Relaxed structures from a DFT study of the reaction O-H* + Sn(tBu)(NMe2)3 → O-Sn(tBu)(NMe2)2* + HNMe2 (first ligand exchange) on α-cristobalite SiO2(101) with 4.9 single silanols per nm²

They can include metastable forms and reference structures, such as a clean host or a free molecule. Learned potentials proposed many of the starting structures, and made any amorphous part.

A slab (C8H36N2O64Si32Sn), relaxed in r2SCAN+rVV10 with the first 40 atoms held:
143
Lattice="12.8567 0 0 -2.0524 12.6918 0 0 0 27.5" pbc="T T F"
H 7.08 2.814 6
H 3.353 5.987 6
H -0.375 9.16 6
H 8.755 12.333 6
H 1.73 0.184 6.474
H 10.859 3.357 6.474
H 7.132 6.53 6.474
H 3.405 9.703 6.474
O 5.86 1.102 7.332
O 2.133 4.275 7.332
O 11.262 7.448 7.332
O 7.535 10.621 7.332
Si 6.589 2.542 7.355
Si 2.862 5.715 7.355
Si -0.866 8.888 7.355
Si 8.264 12.061 7.355
Si 2.254 0.295 7.843
O 9.267 0.518 7.773
Si 11.383 3.467 7.843
O 5.539 3.691 7.773
Si 7.656 6.64 7.843
O 1.812 6.864 7.773
Si 3.929 9.813 7.843
O 10.941 10.037 7.773
O 0 2.816 7.898
O 9.129 5.989 7.898
O 5.402 9.162 7.898
O 1.675 12.335 7.898
Si 5.232 0.017 8.345
O 2.383 1.84 8.29
Si 1.505 3.19 8.345
O 11.512 5.013 8.29
Si 10.634 6.363 8.345
O 7.785 8.186 8.29
Si 6.907 9.536 8.345
O 4.058 11.358 8.29
O 7.806 2.577 8.414
O 4.078 5.75 8.414
O 0.351 8.923 8.414
O 9.481 12.096 8.414
Si 5.379 4.896 8.85
Si 10.775 11.237 8.845
Si 9.107 1.719 8.851
O 10.407 2.677 8.864
O 6.682 5.849 8.864
Si 1.647 8.066 8.852
O 2.955 9.015 8.865
O -0.775 12.189 8.866
O 5.244 0.643 9.833
O 1.557 3.807 9.837
O 10.648 6.991 9.832
O 6.96 10.167 9.826
O 8.934 1.133 10.348
O 1.424 7.503 10.35
O 10.523 10.652 10.325
O 5.194 4.344 10.355
O 0.113 2.111 11.224
O 5.526 8.483 11.241
Si 4.62 0.363 11.296
Si 0.904 3.523 11.281
O 9.252 5.306 11.282
Si 10.024 6.73 11.294
Si 6.324 9.894 11.276
O 1.82 11.623 11.267
O -0.118 4.723 11.63
O 5.292 11.084 11.624
O 3.608 1.56 11.682
O 9 7.918 11.673
Si 11.104 10.818 11.824
Si 9.439 1.322 11.875
Si 5.685 4.527 11.885
Si 1.952 7.663 11.871
O -0.29 10.153 11.899
O 3.43 7.027 11.998
O 10.911 0.704 12.109
O 7.153 3.891 12.102
O -1.603 12.377 12.222
Si 12.465 1.054 12.349
O 9.535 2.881 12.277
O 5.799 6.078 12.333
Si 4.948 7.449 12.349
O 2.079 9.208 12.33
O 5.82 0.394 12.385
O 2.035 3.499 12.438
Si 8.696 4.257 12.388
O 11.212 6.734 12.391
O 7.477 9.897 12.407
Si 1.204 10.579 12.357
O 8.405 0.528 12.833
Si 3.395 2.701 12.815
O 4.642 3.736 12.826
Si -0.336 5.862 12.76
O 0.944 6.847 12.842
Si 8.82 9.073 12.8
O 10.086 10.072 12.833
Si 5.08 12.214 12.759
O -0.172 1.713 13.829
O 5.114 8.116 13.829
O 1.184 11.271 13.799
O 8.828 4.889 13.881
H 5.024 9.076 13.884
H 0.723 1.628 14.184
H 6.691 1.938 14.193
H 9.723 5.07 14.195
O -0.664 5.156 14.193
O 4.858 11.483 14.175
O 3.169 2.082 14.291
H -0.353 4.251 14.303
O 8.686 8.453 14.291
H 8.045 7.746 14.404
H 1.787 11.036 14.567
H 3.932 1.642 14.742
H 5.851 3.218 15.055
C 6.378 2.267 15.182
H 3.596 9.09 15.677
H 6.674 10.162 15.747
H 7.2 12.668 15.698
N 5.46 1.295 15.799
H 7.27 2.462 15.792
Sn 4.171 12.061 15.943
H 1.873 8.86 15.954
N 2.5 10.858 16.058
C 2.75 9.433 16.275
H 1.096 12.345 16.543
H 0.492 10.696 16.616
C 9.038 0.001 16.769
C 6.433 10.254 16.808
C 1.358 11.328 16.839
H 4.423 2.719 16.94
H 8.736 1.017 17.037
C 5.026 1.819 17.101
H 5.712 9.476 17.07
C 5.942 11.652 17.169
H 2.943 9.187 17.329
H 7.925 12.479 17.295
H 7.355 10.048 17.367
H 4.406 1.096 17.634
H 5.869 2.099 17.75
H 1.528 11.295 17.924
C 5.599 11.752 18.65
H 7.3 0.058 18.926
H 4.837 11.026 18.946
H 6.497 11.544 19.245

A slab (C8H36N2O64Si32Sn), relaxed in r2SCAN+rVV10 with the first 40 atoms held:
143
Lattice="12.8567 0 0 -2.0524 12.6918 0 0 0 27.5" pbc="T T F"
H 7.08 2.814 6
H 3.353 5.987 6
H -0.375 9.16 6
H 8.755 12.333 6
H 1.73 0.184 6.474
H 10.859 3.357 6.474
H 7.132 6.53 6.474
H 3.405 9.703 6.474
O 5.86 1.102 7.332
O 2.133 4.275 7.332
O 11.262 7.448 7.332
O 7.535 10.621 7.332
Si 6.589 2.542 7.355
Si 2.862 5.715 7.355
Si -0.866 8.888 7.355
Si 8.264 12.061 7.355
Si 2.254 0.294 7.843
O 9.266 0.518 7.774
Si 11.383 3.467 7.843
O 5.539 3.691 7.774
Si 7.656 6.64 7.843
O 1.812 6.864 7.774
Si 3.929 9.813 7.843
O 10.942 10.037 7.774
O 0 2.816 7.898
O 9.129 5.989 7.898
O 5.402 9.162 7.898
O 1.675 12.335 7.898
Si 5.232 0.017 8.345
O 2.383 1.84 8.29
Si 1.505 3.19 8.345
O 11.512 5.013 8.29
Si 10.634 6.363 8.345
O 7.785 8.186 8.29
Si 6.907 9.536 8.345
O 4.058 11.358 8.29
O 7.806 2.577 8.414
O 4.078 5.75 8.414
O 0.351 8.923 8.414
O 9.48 12.096 8.414
Si 9.108 1.72 8.848
Si 5.38 4.892 8.846
Si 10.773 11.236 8.847
O 10.407 2.679 8.863
O 6.679 5.851 8.864
Si 1.651 8.066 8.858
O 2.955 9.019 8.863
O -0.776 12.187 8.867
O 5.237 0.653 9.829
O 1.546 3.814 9.834
O 10.669 7.009 9.822
O 6.917 10.167 9.83
O 8.945 1.146 10.349
O 5.21 4.289 10.333
O 10.499 10.654 10.326
O 1.474 7.506 10.365
O 0.107 2.133 11.247
O 9.202 5.347 11.22
Si 4.596 0.404 11.291
Si 0.891 3.55 11.281
Si 10 6.754 11.26
O 5.478 8.554 11.318
Si 6.28 9.96 11.295
O 1.784 11.669 11.269
O -0.133 4.757 11.612
O 8.981 7.953 11.612
O 5.294 11.185 11.639
O 3.586 1.612 11.656
Si 11.074 10.82 11.828
Si 9.441 1.374 11.872
Si 5.69 4.527 11.857
Si 1.945 7.704 11.905
O -0.317 10.168 11.89
O 10.898 0.74 12.14
O 7.159 3.908 12.138
O 9.57 2.944 12.233
O 5.814 6.098 12.189
O 3.416 7.084 12.151
O -1.641 12.379 12.229
O 2.045 9.257 12.331
O 5.783 0.456 12.39
Si 12.458 1.072 12.37
O 2.026 3.556 12.433
Si 8.705 4.3 12.356
O 11.159 6.744 12.39
Si 4.965 7.457 12.397
O 7.471 9.971 12.393
Si 1.168 10.624 12.357
Si -0.369 5.891 12.743
O 8.374 0.647 12.837
Si 3.382 2.745 12.802
O 4.635 3.775 12.817
O 0.895 6.892 12.841
Si 8.771 9.085 12.751
O 10.067 10.047 12.839
Si 5.064 12.311 12.779
O 8.93 4.974 13.83
O 1.121 11.321 13.793
O -0.154 1.718 13.85
O 5.175 8.012 13.911
H 9.848 4.963 14.137
H 0.751 1.643 14.184
O -0.72 5.174 14.169
H 6.086 8.211 14.164
O 8.42 8.369 14.176
O 4.877 11.638 14.218
H 6.626 1.994 14.268
O 3.141 2.121 14.272
H -0.325 4.309 14.321
H 8.723 7.46 14.286
H 1.728 11.088 14.571
H 3.892 1.675 14.744
H 5.76 3.263 15.12
C 6.284 2.312 15.252
H 3.632 9.198 15.322
H 1.95 8.818 15.688
N 5.351 1.33 15.829
H 6.754 10.48 15.813
H 7.159 2.499 15.889
C 2.815 9.408 16.013
N 2.464 10.829 15.981
Sn 4.086 12.103 15.953
H 9.133 0.31 16.204
H 0.506 10.485 16.624
H 1.015 12.166 16.709
C 6.402 10.399 16.842
H 5.73 9.54 16.906
C 1.348 11.14 16.871
H 4.289 2.741 16.964
H 3.095 9.06 17.018
C 4.878 1.831 17.125
C 8.772 0.163 17.225
C 5.741 11.688 17.324
H 7.272 10.187 17.476
H 4.233 1.101 17.618
H 8.333 1.101 17.574
H 5.699 2.087 17.81
H 1.584 10.997 17.935
H 7.595 12.647 17.854
C 5.209 11.535 18.744
H 4.494 10.713 18.828
H 4.727 12.447 19.106
H 6.041 11.314 19.424

A slab (C8H36N2O64Si32Sn), relaxed in r2SCAN+rVV10 with the first 40 atoms held:
143
Lattice="12.8567 0 0 -2.0524 12.6918 0 0 0 27.5" pbc="T T F"
H 7.08 2.814 6
H 3.353 5.987 6
H -0.375 9.16 6
H 8.755 12.333 6
H 1.73 0.184 6.474
H 10.859 3.357 6.474
H 7.132 6.53 6.474
H 3.405 9.703 6.474
O 5.86 1.102 7.332
O 2.133 4.275 7.332
O 11.262 7.448 7.332
O 7.535 10.621 7.332
Si 6.589 2.542 7.355
Si 2.862 5.715 7.355
Si -0.866 8.888 7.355
Si 8.264 12.061 7.355
Si 2.254 0.294 7.843
O 9.266 0.518 7.774
Si 11.383 3.467 7.843
O 5.539 3.691 7.774
Si 7.656 6.64 7.843
O 1.812 6.864 7.774
Si 3.929 9.813 7.843
O 10.942 10.037 7.774
O 0 2.816 7.898
O 9.129 5.989 7.898
O 5.402 9.162 7.898
O 1.675 12.335 7.898
Si 5.232 0.017 8.345
O 2.383 1.84 8.29
Si 1.505 3.19 8.345
O 11.512 5.013 8.29
Si 10.634 6.363 8.345
O 7.785 8.186 8.29
Si 6.907 9.536 8.345
O 4.058 11.358 8.29
O 7.806 2.577 8.414
O 4.078 5.75 8.414
O 0.351 8.923 8.414
O 9.48 12.096 8.414
Si 10.777 11.239 8.848
Si 9.107 1.721 8.853
O 10.409 2.676 8.863
Si 5.376 4.891 8.858
O 6.68 5.846 8.864
Si 1.648 8.068 8.857
O 2.957 9.014 8.864
O -0.774 12.191 8.865
O 5.281 0.664 9.816
O 1.535 3.832 9.824
O 10.676 7.007 9.819
O 6.924 10.105 9.855
O 10.539 10.678 10.342
O 8.935 1.167 10.361
O 5.18 4.328 10.363
O 1.42 7.542 10.369
O 0.064 2.177 11.233
O 9.153 5.383 11.214
Si 9.975 6.779 11.245
O 1.785 11.666 11.205
Si 4.608 0.398 11.251
Si 0.865 3.585 11.264
Si 6.288 9.957 11.331
O 5.453 8.578 11.461
O 3.564 1.598 11.553
O -0.142 4.801 11.602
O 8.981 8.01 11.551
O 5.336 11.238 11.565
Si 9.396 1.412 11.894
Si 5.629 4.535 11.907
Si 1.901 7.728 11.906
Si 11.065 10.881 11.857
O -0.318 10.254 12.003
O 3.358 7.074 12.091
O 10.859 0.791 12.177
O 9.519 2.986 12.247
O 7.113 3.942 12.154
O -1.671 12.446 12.247
O 5.715 6.092 12.312
O 5.755 0.444 12.386
Si 12.417 1.137 12.376
O 2.018 3.572 12.4
Si 8.656 4.344 12.359
O 11.12 6.76 12.388
O 2.024 9.28 12.359
O 7.472 9.968 12.44
Si 1.201 10.678 12.357
Si 4.876 7.467 12.494
Si 3.338 2.69 12.725
Si -0.404 5.918 12.745
O 4.599 3.698 12.844
Si 8.795 9.087 12.751
O 10.05 10.105 12.846
Si 5.05 12.305 12.754
O 8.329 0.678 12.857
O 0.845 6.938 12.854
O -0.18 1.817 13.84
O 8.877 5.05 13.82
O 1.306 11.483 13.758
O 4.898 7.933 14.031
H 3.202 0.931 14.076
H 0.743 1.799 14.133
O 3.016 1.884 14.111
H 9.794 5.068 14.129
H 8.574 7.33 14.109
O 4.864 11.518 14.118
O -0.744 5.177 14.16
O 8.642 8.292 14.158
H -0.43 4.27 14.258
H 5.402 8.619 14.516
H 1.823 11.094 14.546
H 5.954 1.425 15.022
H 2.969 8.624 15.05
H 1.235 8.903 15.271
H 8.41 0.862 15.531
H 7.302 10.851 15.493
C 2.224 9.051 15.721
N 2.455 10.487 15.915
Sn 4.402 11.194 15.992
C 5.77 1.435 16.099
H 7.792 9.274 16.097
N 5.726 9.628 16.177
H 4.715 1.209 16.263
C 7.109 10.108 16.27
H 5.936 2.464 16.441
C 8.16 0.905 16.593
H 0.498 10.862 16.565
H 2.239 8.5 16.669
C 6.71 0.504 16.86
H 8.301 1.943 16.921
C 1.526 11.028 16.907
H 6.134 7.751 16.996
H 1.665 12.104 17.022
H 8.871 0.286 17.144
H 4.443 8.238 17.103
C 5.468 8.601 17.18
H 7.344 10.547 17.252
H 1.631 10.554 17.892
H 5.647 8.942 18.212
C 6.411 0.513 18.354
H 5.379 0.236 18.575
H 6.569 1.527 18.744
H 5.021 12.537 18.91
